Relaxed surfaces of Ag3SbSe2S2 (Pmn21)

Miller indices refer to the conventional cell with roughly a = 8.1 Å, b = 7.3 Å, c = 6.8 Å. A slab's termination, or an adsorbate's site, needn't be the most stable one. Unless it was free, the lattice is the bulk crystal's, which may come from another functional.

A (010) slab (12 Ag, 8 S, 4 Sb and 8 Se atoms), relaxed in r2SCAN+rVV10:
32
Lattice="6.7348 0 0 0 7.9339 0 0 0 27.2049" pbc="T T F"
S 6.31 2.054 7.142
S 6.31 5.88 7.142
Ag 4.117 1.684 8.169
Ag 4.117 6.25 8.169
Sb 0.229 3.967 8.379
Ag 6.459 0 8.647
Se 2.733 3.967 8.555
Se 2.466 0 9.212
Se 5.826 3.967 10.635
Ag 2.992 3.967 11.176
Se 6.158 0 11.283
Sb 3.657 0 11.432
Ag 0.534 2.382 12.111
Ag 0.534 5.552 12.111
S 2.955 1.909 12.663
S 2.955 6.025 12.663
S 6.323 2.058 14.542
S 6.323 5.876 14.542
Ag 3.901 1.585 15.093
Ag 3.901 6.349 15.093
Sb 0.29 3.967 15.773
Se 2.79 3.967 15.922
Ag 6.359 0 16.029
Se 2.459 0 16.57
Se 5.833 3.967 17.993
Se 6.1 0 18.65
Ag 3.092 3.967 18.558
Sb 3.597 0 18.826
Ag 0.75 2.283 19.036
Ag 0.75 5.651 19.036
S 2.942 1.913 20.063
S 2.942 6.021 20.063

A (120) slab (24 Ag, 16 S, 8 Sb and 16 Se atoms), relaxed in r2SCAN+rVV10 with the first 28 atoms held:
64
Lattice="6.7348 0 0 0 17.486 0 0 0 29.2679" pbc="T T F"
Ag 0.557 5.988 11.784
S 2.978 6.639 12.068
S 6.345 11.032 12.115
Sb 0.313 13.278 12.488
Se 2.811 13.342 12.625
Ag 3.924 10.827 12.795
Ag 0.557 3.059 13.14
Se 6.178 0.544 13.309
Sb 3.68 0.608 13.447
S 2.978 2.854 13.82
S 6.345 7.247 13.867
Ag 3.924 7.899 14.151
Ag 6.395 9.73 14.266
Se 5.845 14.203 14.485
Se 2.478 9.969 14.783
Ag 3.028 14.442 15.002
Ag 0.557 16.274 15.117
S 6.345 3.832 15.448
S 2.978 16.925 15.401
Sb 0.313 6.078 15.821
Se 2.811 6.142 15.958
Ag 3.924 3.627 16.128
Ag 0.557 13.345 16.473
Se 6.178 10.83 16.643
Sb 3.68 10.894 16.78
S 6.345 0.048 17.2
S 2.978 13.141 17.153
Ag 3.924 0.699 17.484
S 6.421 3.931 7.15
Se 2.898 7.063 7.915
Ag 4.393 5.01 7.975
Ag 0.583 5.96 8.232
S 6.447 0.531 8.754
Sb 0.377 2.769 9.103
Se 2.867 3.062 9.252
Ag 4.222 0.816 9.787
Se 6.288 7.685 9.867
Sb 3.771 7.847 10.134
S 3.297 10.13 10.361
S 6.374 14.379 10.501
Ag 0.961 9.629 10.652
Ag 6.517 16.852 10.992
Se 5.921 3.839 11.076
Ag 4.165 15.173 11.227
Se 2.529 17.169 11.415
Ag 3.065 4.154 11.65
Ag 6.432 2.532 17.618
Se 5.896 7.003 17.853
Ag 0.798 8.999 18.041
Se 2.554 2.848 18.192
Ag 3.15 7.32 18.276
Ag 4.328 14.543 18.616
S 3.006 9.794 18.767
S 6.664 14.043 18.907
Sb 0.403 16.326 19.133
Se 2.921 16.487 19.401
Ag 0.855 5.871 19.481
Se 6.235 3.624 20.016
Sb 3.744 3.918 20.165
S 3.079 6.155 20.514
Ag 3.95 0.727 21.036
Ag 1.026 1.677 21.293
Se 6.266 17.109 21.353
S 3.054 2.755 22.118

A (230) slab (36 Ag, 24 S, 12 Sb and 24 Se atoms), relaxed in r2SCAN+rVV10 with the first 60 atoms held:
96
Lattice="6.7348 0 0 0 27.9715 0 0 0 29.3569" pbc="T T F"
Ag 0.557 13.767 11.145
Sb 0.313 6.474 11.363
S 6.345 18.012 11.368
Se 2.811 6.554 11.492
Ag 6.395 20.525 11.468
Ag 0.557 27.123 11.533
Se 6.178 11.291 11.613
Ag 3.924 18.693 11.572
Ag 3.028 25.291 11.638
Sb 3.68 11.37 11.742
S 2.978 27.804 11.738
S 2.978 13.645 11.845
Ag 3.924 4.078 11.961
Se 2.478 20.824 11.953
Se 5.845 7.631 13.236
Ag 0.557 24.377 13.229
S 6.345 14.81 13.345
Sb 0.313 17.085 13.447
S 6.345 0.651 13.451
Ag 6.395 3.163 13.552
Ag 0.557 9.762 13.617
Se 2.811 17.164 13.576
Ag 3.924 1.331 13.656
Ag 3.028 7.93 13.721
Se 6.178 21.901 13.697
S 2.978 10.442 13.822
Sb 3.68 21.98 13.826
S 2.978 24.255 13.929
Se 2.478 3.463 14.037
Ag 3.924 14.688 14.045
Ag 0.557 7.016 15.312
Se 5.845 18.241 15.32
S 6.345 25.42 15.428
S 6.345 11.261 15.535
Sb 0.313 27.695 15.531
Ag 6.395 13.773 15.636
Ag 3.924 11.941 15.74
Ag 0.557 20.372 15.701
Se 2.811 27.774 15.66
Se 6.178 4.539 15.781
Ag 3.028 18.54 15.805
Sb 3.68 4.619 15.91
S 2.978 21.052 15.906
S 2.978 6.894 16.012
Se 2.478 14.073 16.12
Ag 3.924 25.298 16.128
Se 5.845 0.879 17.404
Ag 0.557 17.626 17.396
S 6.345 8.058 17.512
Sb 0.313 10.333 17.615
S 6.345 21.871 17.619
Se 2.811 10.413 17.744
Ag 6.395 24.384 17.719
Ag 0.557 3.011 17.785
Ag 3.924 22.552 17.824
Ag 3.028 1.179 17.889
Se 6.178 15.149 17.864
S 2.978 3.691 17.989
Sb 3.68 15.229 17.993
Ag 3.924 7.936 18.212
S 6.386 24.578 7.17
Se 2.873 27.753 7.564
Ag 4.339 25.704 7.87
Ag 0.55 26.711 8.02
S 6.356 21.387 9.127
Sb 0.321 23.642 9.247
S 6.364 7.312 9.253
Se 6.27 0.64 9.448
Se 2.814 23.932 9.37
S 3.264 3.102 9.636
Se 2.819 10.388 9.606
Sb 3.753 0.812 9.675
Ag 0.93 2.669 10.031
Ag 4.212 8.269 9.955
Ag 0.429 9.491 10.085
Ag 4.123 21.739 10.158
Se 5.888 24.921 11.101
S 6.303 4.227 11.317
S 2.935 17.476 18.04
Se 2.521 24.754 18.256
Ag 0.756 27.936 19.199
Ag 3.796 12.212 19.272
Ag 4.297 19.035 19.325
Ag 0.845 13.434 19.402
S 6.631 18.601 19.721
Sb 0.385 20.892 19.682
Se 6.186 11.315 19.751
Se 2.903 21.064 19.909
Se 6.181 25.743 19.987
S 2.997 14.392 20.104
Sb 3.688 26.033 20.11
S 2.988 0.317 20.23
Ag 3.917 22.964 21.336
Ag 0.971 23.971 21.487
Se 6.24 21.922 21.793
S 3.019 25.097 22.187
